Monoclinic Rb2NaRhI5Br from first principles

Rb2NaRhI5Br was derived from Rb2NaRhBr6 (P-3m1; itself a constructed crystal) by replacing 83.3% of the Br by I in an ordered pattern.

Structure relaxed by r2SCAN in our DFT code. Also run on that structure: the hybrid HSE06 (VASP). Relaxed separately: PBEsol (VASP).

Computing times, on virtual CPUs of a shared AMD EPYC server
Method | k-points | One run
r2SCAN (our DFT code) | 4×4×4 | 1.8 min on 1 CPU
PBEsol (VASP) | 4×4×4 | not given
TASK (VASP) | 4×4×4 | not given
DD-r2SCANH (VASP) | 2×2×2 | not given
HSE06 (VASP) | 2×2×2 | not given
One run is the wall time to compute the 10-atom cell from scratch, at fixed geometry with those k-points, plus any analysis of its bands, orbitals and charges, which differs between methods. One run of DD-r2SCANH (VASP) leaves out the run for its permittivity.

Spin-orbit coupling is left out of the properties listed below, though the crystal holds I. The formation energy's elemental references include the Br2 molecule and the I2 molecule.

Monoclinic, Cm (No. 8), with a = 13.717 Å, b = 7.974 Å, c = 7.454 Å, β = 95.2°
Na 2a (0.9897, 0, 0.990)
I 2a (0.1548, 0, 0.306), 4b (0.4135, 0.260, 0.282), 4b (0.0854, 0.240, 0.719)
Br 2a (0.8501, 0, 0.682)
Rb 2a (0.3447, 0, 0.688), 2a (0.6633, 0, 0.331)
Rh 2a (0.9996, 0, 0.500)

Property | r2SCAN | HSE06 | PBEsol
Band gap (eV) | 1.56 | 2.21 | 1.29
Formation energy (eV/atom) | −1.287 | n/a | −1.152
Volume per atom (Å³) | 40.60 | n/a | 39.09
Harmonic-mean hole mass (m_e) | 1.25 | n/a | n/a
Mean electronic permittivity | 3.64 | n/a | 4.07

In r2SCAN the gap is indirect; the valence edge is mainly I p; the conduction edge is mainly Rh d and I p. The hybrid DD-r2SCANH in the program VASP disagrees on the band gap, giving 3.20 eV. LDA in our DFT code disagrees on the volume per atom, giving 35.67 Å³. Local-orbital optB88-vdW in the program CP2K has no result, as it failed a test of convergence.

At 0 K, r2SCAN finds a vibration that is very soft or unstable.